Relaxed surfaces of Ti5CN3 (R3m)

Miller indices refer to the conventional cell with roughly a = 6.0 Å, c = 36.6 Å. A slab's termination, or an adsorbate's site, needn't be the most stable one. Unless it was free, the lattice is the bulk crystal's, which may come from another functional.

A (01-15) slab (12 C, 36 N and 60 Ti atoms), relaxed in r2SCAN with the first 36 atoms held:
108
Lattice="6.0207 0 0 3.0103 15.0057 0 0 0 25.4385" pbc="T T F"
Ti 3.01 5.861 11.601
Ti 6.021 11.971 11.603
N 1.503 1.445 11.66
N 4.518 1.445 11.66
Ti 3.01 2.95 11.685
Ti 6.021 2.976 11.683
N 1.512 4.455 11.663
N 4.509 4.455 11.663
Ti 6.021 5.863 11.664
Ti 3.01 9.02 11.66
Ti 6.021 9.057 11.739
C 4.528 10.452 11.673
C 7.513 10.452 11.673
Ti 3.01 11.978 11.682
N 4.526 13.499 11.689
N 7.515 13.499 11.689
Ti 6.021 14.936 11.651
Ti 3.01 14.96 11.733
Ti 1.462 4.397 13.728
Ti 4.559 4.397 13.728
Ti 1.52 1.454 13.79
Ti 4.501 1.454 13.79
N 6.021 2.938 13.798
N 3.01 2.958 13.802
C 6.021 5.934 13.784
Ti 4.552 7.473 13.838
Ti 7.489 7.473 13.838
N 3.01 8.947 13.793
C 6.021 8.955 13.781
Ti 4.464 10.409 13.802
Ti 7.578 10.409 13.802
N 3.01 11.979 13.83
Ti 4.47 13.496 13.794
Ti 7.571 13.496 13.794
N 3.01 14.946 13.79
N 6.021 14.939 13.789
C 4.526 13.485 7.323
C 7.515 13.485 7.323
N 1.501 1.518 7.383
N 4.52 1.518 7.383
N 1.499 4.445 7.413
N 4.522 4.445 7.413
N 1.504 7.433 7.355
N 4.517 7.433 7.355
Ti 3.01 12.153 7.445
Ti 3.01 0.015 7.549
Ti 6.021 0.05 7.499
Ti 3.01 2.946 7.549
Ti 3.01 8.798 7.51
Ti 6.021 8.767 7.503
Ti 6.021 12.085 7.481
Ti 6.021 2.943 7.564
Ti 3.01 5.932 7.558
Ti 6.021 5.926 7.564
N 3.01 2.955 9.543
N 6.021 2.963 9.548
Ti 1.522 7.424 9.519
Ti 4.499 7.424 9.519
C 3.01 8.953 9.541
C 3.01 11.993 9.514
N 6.021 11.986 9.54
Ti 1.537 1.476 9.565
Ti 4.484 1.476 9.565
Ti 1.492 4.465 9.578
Ti 4.529 4.465 9.578
N 3.01 5.938 9.559
N 6.021 5.95 9.562
Ti 4.47 10.507 9.569
Ti 7.572 10.507 9.569
Ti 4.553 13.447 9.555
Ti 7.489 13.447 9.555
N 6.021 14.987 9.577
N 1.506 1.436 15.912
N 4.515 1.436 15.912
Ti 6.021 2.837 15.874
Ti 3.01 2.886 15.915
Ti 6.021 5.987 15.901
C 1.513 7.429 15.938
C 4.508 7.429 15.938
Ti 3.01 8.917 15.862
Ti 6.021 8.938 15.914
N 4.511 10.477 15.942
N 7.53 10.477 15.942
Ti 3.01 11.929 15.881
Ti 6.021 11.961 15.931
N 4.517 13.447 15.912
N 7.524 13.447 15.912
Ti 3.01 14.952 15.9
Ti 6.021 14.989 15.885
Ti 3.01 5.985 16.036
Ti 1.582 1.349 17.932
Ti 4.439 1.349 17.932
Ti 4.586 10.535 17.929
Ti 7.456 10.535 17.929
Ti 4.493 13.427 17.901
Ti 7.548 13.427 17.901
Ti 1.576 4.495 17.972
Ti 4.444 4.495 17.972
Ti 4.606 7.376 17.99
Ti 7.435 7.376 17.99
N 6.021 11.957 18.049
N 6.021 14.928 18.047
N 6.021 5.917 18.093
N 3.01 11.906 18.101
N 3.01 14.953 18.092
C 3.01 2.91 18.156
C 3.01 5.991 18.214
N 6.021 8.989 18.152

A (01-15) slab (12 C, 36 N and 60 Ti atoms), relaxed in r2SCAN with the first 36 atoms held:
108
Lattice="6.0207 0 0 3.0103 15.0057 0 0 0 25.4636" pbc="T T F"
Ti 1.549 7.417 11.601
Ti 4.472 7.417 11.601
Ti 1.55 1.51 11.667
Ti 4.47 1.51 11.667
N 3.01 2.959 11.663
N 6.021 2.952 11.662
Ti 1.491 4.474 11.663
Ti 4.53 4.474 11.663
N 3.01 5.958 11.671
N 6.021 5.978 11.675
C 3.01 8.954 11.657
Ti 4.479 10.492 11.711
Ti 7.563 10.492 11.711
C 3.01 11.975 11.653
N 6.021 11.966 11.666
Ti 4.567 13.428 11.675
Ti 7.474 13.428 11.675
N 6.021 14.999 11.703
Ti 3.01 5.861 13.724
Ti 6.021 11.971 13.727
N 1.503 1.445 13.783
N 4.518 1.445 13.783
Ti 3.01 2.95 13.808
Ti 6.021 2.976 13.807
N 1.512 4.455 13.787
N 4.509 4.455 13.787
Ti 6.021 5.863 13.788
Ti 3.01 9.02 13.784
C 4.528 10.452 13.797
C 7.513 10.452 13.797
Ti 3.01 11.978 13.806
N 4.526 13.499 13.813
N 7.515 13.499 13.813
Ti 6.021 14.936 13.775
Ti 6.021 9.057 13.863
Ti 3.01 14.96 13.857
C 3.01 0.042 7.312
N 6.021 3.011 7.341
N 6.021 8.915 7.32
C 6.021 11.935 7.305
N 6.021 0.004 7.394
N 3.01 5.895 7.372
N 6.021 5.958 7.407
N 3.01 8.965 7.354
Ti 1.43 1.453 7.535
Ti 4.591 1.453 7.535
Ti 1.522 7.48 7.528
Ti 4.498 7.48 7.528
Ti 4.597 10.346 7.501
Ti 7.444 10.346 7.501
Ti 4.593 13.538 7.471
Ti 7.449 13.538 7.471
Ti 1.428 4.557 7.553
Ti 4.592 4.557 7.553
N 1.502 4.476 9.531
N 4.518 4.476 9.531
N 1.501 7.467 9.539
N 4.519 7.467 9.539
Ti 6.021 8.911 9.46
Ti 6.021 12.027 9.526
C 4.513 13.473 9.531
C 7.529 13.473 9.531
Ti 3.01 14.985 9.507
N 1.497 1.493 9.551
N 4.524 1.493 9.551
Ti 3.01 2.945 9.601
Ti 6.021 2.948 9.563
Ti 3.01 5.988 9.58
Ti 6.021 5.995 9.6
Ti 3.01 8.885 9.558
Ti 3.01 12.096 9.58
Ti 6.021 14.986 9.572
Ti 1.525 1.447 15.885
Ti 4.496 1.447 15.885
N 6.021 2.934 15.911
N 3.01 2.956 15.916
Ti 1.459 4.426 15.869
Ti 4.562 4.426 15.869
C 6.021 5.952 15.933
N 3.01 8.955 15.932
C 6.021 8.974 15.923
Ti 4.466 10.409 15.913
Ti 7.576 10.409 15.913
N 3.01 11.976 15.946
Ti 4.497 13.489 15.899
Ti 7.545 13.489 15.899
N 3.01 14.938 15.902
N 6.021 14.946 15.888
Ti 4.534 7.472 15.974
Ti 7.508 7.472 15.974
Ti 3.01 2.787 17.907
Ti 6.021 2.757 17.924
Ti 3.01 11.961 17.92
Ti 3.01 14.902 17.91
Ti 6.021 14.91 17.9
Ti 6.021 6.063 17.999
Ti 3.01 9 17.971
Ti 6.021 9.04 17.975
Ti 6.021 11.999 17.969
N 1.506 1.453 18.098
N 4.514 1.453 18.098
Ti 3.01 6.1 18.068
N 4.508 10.521 18.094
N 7.533 10.521 18.094
N 4.519 13.457 18.09
N 7.523 13.457 18.09
C 1.519 7.459 18.174
C 4.502 7.459 18.174

A (01-12) slab (12 C, 36 N and 60 Ti atoms), relaxed in r2SCAN with the first 41 atoms held:
108
Lattice="6.0207 0 0 0 12.7175 0 0 0 29.2622" pbc="T T F"
Ti 1.55 4.265 11.881
Ti 4.47 4.265 11.881
N 3.01 2.847 12.422
Ti 0 9.077 12.424
Ti 3.01 9.053 12.366
Ti 1.557 1.358 12.92
Ti 4.464 1.358 12.92
N 1.512 7.749 12.894
N 4.509 7.749 12.894
Ti 3.01 6.338 13.418
Ti 0 6.362 13.408
C 0 12.698 13.386
N 3.01 12.694 13.4
N 1.503 4.911 13.897
N 4.518 4.911 13.897
Ti 1.468 11.32 13.935
Ti 4.552 11.32 13.935
Ti 3.01 3.48 14.396
C 0 9.852 14.399
Ti 0 3.531 14.464
N 1.516 2.139 14.912
N 4.505 2.139 14.912
Ti 1.462 8.385 14.86
Ti 4.559 8.385 14.86
Ti 3.01 0.67 15.342
Ti 0 0.703 15.413
N 0 7.033 15.413
N 3.01 7.053 15.411
Ti 1.52 5.632 15.902
Ti 4.501 5.632 15.902
C 1.518 11.98 15.915
C 4.503 11.98 15.915
N 0 4.205 16.408
N 3.01 4.197 16.409
Ti 0 10.625 16.381
Ti 3.01 10.687 16.443
Ti 1.46 2.84 16.897
Ti 4.561 2.84 16.897
N 0 1.422 17.437
Ti 0 7.628 17.381
Ti 3.01 7.651 17.44
N 0 4.031 7.508
Ti 0 10.373 7.57
Ti 3.01 10.434 7.568
N 1.507 9.13 7.865
N 4.513 9.13 7.865
Ti 1.42 2.837 8.042
Ti 4.601 2.837 8.042
C 3.01 1.425 8.234
N 0 1.452 8.424
Ti 0 7.783 8.556
Ti 3.01 7.796 8.551
Ti 1.545 0.086 8.849
Ti 4.476 0.086 8.849
N 1.513 6.382 8.893
N 4.508 6.382 8.893
Ti 0 5.011 9.204
Ti 3.01 5.048 9.435
C 3.01 11.301 9.374
N 1.489 3.582 9.883
N 4.531 3.582 9.883
Ti 1.519 9.859 9.911
Ti 4.502 9.859 9.911
Ti 0 2.114 10.397
Ti 3.01 2.13 10.442
N 0 8.466 10.427
N 3.01 8.455 10.427
C 1.497 0.697 10.879
C 4.524 0.697 10.879
Ti 1.481 7.056 10.942
Ti 4.54 7.056 10.942
Ti 3.01 12.068 11.346
N 0 5.626 11.392
N 3.01 5.633 11.382
Ti 0 12.121 11.402
N 1.496 6.327 17.926
N 4.525 6.327 17.926
Ti 1.45 12.639 17.961
Ti 4.571 12.639 17.961
Ti 3.01 4.935 18.349
Ti 0 4.923 18.376
N 0 11.27 18.434
C 3.01 11.274 18.422
N 1.51 3.497 18.888
N 4.511 3.497 18.888
Ti 1.52 9.867 18.927
Ti 4.501 9.867 18.927
Ti 0 2.053 19.369
Ti 3.01 2.084 19.43
C 3.01 8.406 19.422
N 1.499 0.706 19.936
N 4.522 0.706 19.936
Ti 1.564 6.893 19.933
Ti 4.457 6.893 19.933
N 0 5.607 20.419
N 3.01 5.593 20.449
Ti 0 11.941 20.415
Ti 3.01 11.962 20.41
Ti 1.502 4.164 20.761
Ti 4.519 4.164 20.761
C 1.491 10.551 21.031
C 4.53 10.551 21.031
Ti 3.01 9.211 21.294
N 0 2.826 21.429
N 3.01 2.828 21.438
Ti 0 9.261 21.354
Ti 1.501 1.522 21.732
Ti 4.52 1.522 21.732

A (01-18) slab (12 C, 36 N and 60 Ti atoms), relaxed in r2SCAN with the first 40 atoms held:
108
Lattice="6.0207 0 0 0 18.5197 0 0 0 24.7187" pbc="T T F"
Ti 3.01 17.874 10.413
N 3.01 8.724 10.48
Ti 1.55 10.209 10.794
Ti 4.47 10.209 10.794
Ti 0 2.427 11.134
N 0 11.614 11.12
N 3.01 11.62 11.123
Ti 3.01 2.446 11.219
C 1.518 3.818 11.475
C 4.503 3.818 11.475
Ti 1.491 13.094 11.47
Ti 4.53 13.094 11.47
Ti 0 5.301 11.834
Ti 3.01 5.312 11.756
N 3.01 14.537 11.819
N 0 14.555 11.827
Ti 1.549 15.973 12.085
Ti 4.472 15.973 12.085
N 1.516 6.78 12.19
N 4.505 6.78 12.19
Ti 3.01 8.187 12.483
C 3.01 17.456 12.493
Ti 0 8.192 12.568
N 1.503 9.66 12.839
N 4.518 9.66 12.839
Ti 1.542 0.422 12.898
Ti 4.479 0.422 12.898
N 0 1.867 13.192
C 3.01 1.878 13.183
Ti 0 11.145 13.213
Ti 3.01 11.118 13.209
Ti 1.453 3.287 13.537
Ti 4.567 3.287 13.537
N 1.512 12.589 13.533
N 4.509 12.589 13.533
Ti 3.01 13.971 13.795
N 0 4.809 13.925
Ti 0 13.959 13.857
Ti 1.46 6.294 14.238
Ti 4.561 6.294 14.238
Ti 1.505 14.245 7.583
Ti 4.516 14.245 7.583
N 0 15.568 7.657
N 3.01 15.568 7.663
Ti 3.01 6.422 7.812
Ti 0 6.467 7.773
C 1.514 7.768 7.952
C 4.506 7.768 7.952
Ti 1.514 17.03 8.154
Ti 4.507 17.03 8.154
N 0 18.455 8.271
N 3.01 18.506 8.315
Ti 0 9.243 8.463
Ti 3.01 9.219 8.506
N 1.505 10.679 8.665
N 4.516 10.679 8.665
Ti 1.424 1.271 8.769
Ti 4.597 1.271 8.769
C 0 2.822 8.953
Ti 0 11.986 9.068
Ti 3.01 12.004 9.052
Ti 1.445 4.29 9.441
Ti 4.576 4.29 9.441
N 1.502 13.578 9.396
N 4.519 13.578 9.396
C 0 5.771 9.707
N 3.01 5.787 9.73
Ti 0 15.063 9.831
Ti 3.01 15.062 9.824
Ti 1.538 7.208 10.114
Ti 4.483 7.208 10.114
N 1.495 16.513 10.11
N 4.526 16.513 10.11
Ti 0 17.94 10.357
N 0 7.703 14.548
Ti 3.01 17.025 14.524
N 3.01 7.693 14.551
Ti 0 17.031 14.693
Ti 1.511 9.164 14.869
Ti 4.51 9.164 14.869
C 1.496 18.443 14.955
C 4.525 18.443 14.955
Ti 0 1.469 15.195
N 0 10.634 15.26
N 3.01 10.623 15.272
Ti 3.01 1.416 15.457
Ti 1.44 12.105 15.55
Ti 4.581 12.105 15.55
N 1.487 2.914 15.659
N 4.533 2.914 15.659
Ti 0 4.34 15.841
Ti 3.01 4.335 15.914
C 0 13.512 16.058
Ti 1.436 15.044 16.196
Ti 4.584 15.044 16.196
N 1.511 5.737 16.349
N 4.509 5.737 16.349
Ti 0 7.193 16.507
Ti 3.01 7.173 16.491
N 3.01 16.379 16.605
C 0 16.429 16.772
Ti 1.643 17.808 16.901
Ti 4.378 17.808 16.901
N 1.502 8.641 17.016
N 4.519 8.641 17.016
Ti 3.01 9.962 17.102
Ti 0 9.956 17.151
N 3.01 0.554 17.324

A (01-12) slab (12 C, 36 N and 60 Ti atoms), relaxed in r2SCAN with the first 45 atoms held:
108
Lattice="6.0207 0 0 0 12.7175 0 0 0 29.8026" pbc="T T F"
Ti 1.55 4.265 11.881
Ti 4.47 4.265 11.881
N 3.01 2.847 12.422
Ti 0 9.077 12.424
Ti 3.01 9.053 12.366
Ti 1.557 1.358 12.92
Ti 4.464 1.358 12.92
N 1.512 7.749 12.894
N 4.509 7.749 12.894
Ti 3.01 6.338 13.418
Ti 0 6.362 13.408
C 0 12.698 13.386
N 3.01 12.694 13.4
N 1.503 4.911 13.897
N 4.518 4.911 13.897
Ti 1.468 11.32 13.935
Ti 4.552 11.32 13.935
Ti 3.01 3.48 14.396
C 0 9.852 14.399
Ti 0 3.531 14.464
N 1.516 2.139 14.912
N 4.505 2.139 14.912
Ti 1.462 8.385 14.86
Ti 4.559 8.385 14.86
Ti 3.01 0.67 15.342
Ti 0 0.703 15.413
N 0 7.033 15.413
N 3.01 7.053 15.411
Ti 1.52 5.632 15.902
Ti 4.501 5.632 15.902
C 1.518 11.98 15.915
C 4.503 11.98 15.915
N 0 4.205 16.408
N 3.01 4.197 16.409
Ti 0 10.625 16.381
Ti 3.01 10.687 16.443
Ti 1.46 2.84 16.897
Ti 4.561 2.84 16.897
N 0 1.422 17.437
Ti 0 7.628 17.381
Ti 3.01 7.651 17.44
N 1.498 6.324 17.91
N 4.522 6.324 17.91
Ti 1.453 12.65 17.936
Ti 4.567 12.65 17.936
Ti 0 10.373 7.562
Ti 3.01 10.441 7.561
N 1.51 9.13 7.86
N 4.511 9.13 7.86
Ti 1.5 2.818 8.078
Ti 4.52 2.818 8.078
C 3.01 1.456 8.279
N 0 1.5 8.367
Ti 3.01 7.796 8.542
Ti 0 7.788 8.555
Ti 1.531 0.085 8.855
Ti 4.489 0.085 8.855
N 1.499 6.368 8.872
N 4.522 6.368 8.872
Ti 3.01 5.047 9.393
Ti 0 5.073 9.404
C 3.01 11.305 9.368
N 1.5 3.588 9.887
N 4.521 3.588 9.887
Ti 1.519 9.862 9.904
Ti 4.502 9.862 9.904
Ti 0 2.133 10.375
N 0 8.469 10.431
N 3.01 8.465 10.427
Ti 3.01 2.141 10.45
C 1.494 0.703 10.88
C 4.527 0.703 10.88
Ti 1.494 7.064 10.944
Ti 4.527 7.064 10.944
Ti 3.01 12.076 11.34
N 0 5.637 11.398
N 3.01 5.636 11.383
Ti 0 12.132 11.395
Ti 3.01 4.938 18.345
Ti 0 4.919 18.371
N 0 11.271 18.425
C 3.01 11.283 18.427
N 1.501 3.495 18.891
N 4.52 3.495 18.891
Ti 1.537 9.88 18.921
Ti 4.484 9.88 18.921
Ti 0 2.038 19.367
Ti 3.01 2.091 19.379
C 3.01 8.407 19.417
N 1.498 0.708 19.933
N 4.522 0.708 19.933
Ti 1.564 6.896 19.918
Ti 4.457 6.896 19.918
N 0 5.613 20.411
N 3.01 5.591 20.434
Ti 0 11.925 20.367
Ti 3.01 11.969 20.523
Ti 1.474 4.162 20.756
Ti 4.546 4.162 20.756
C 1.483 10.52 21.006
C 4.538 10.52 21.006
N 3.01 2.852 21.335
Ti 3.01 9.191 21.293
Ti 0 9.242 21.351
N 0 2.858 21.456
Ti 1.609 1.465 21.763
Ti 4.412 1.465 21.763
N 3.01 0.37 22.37
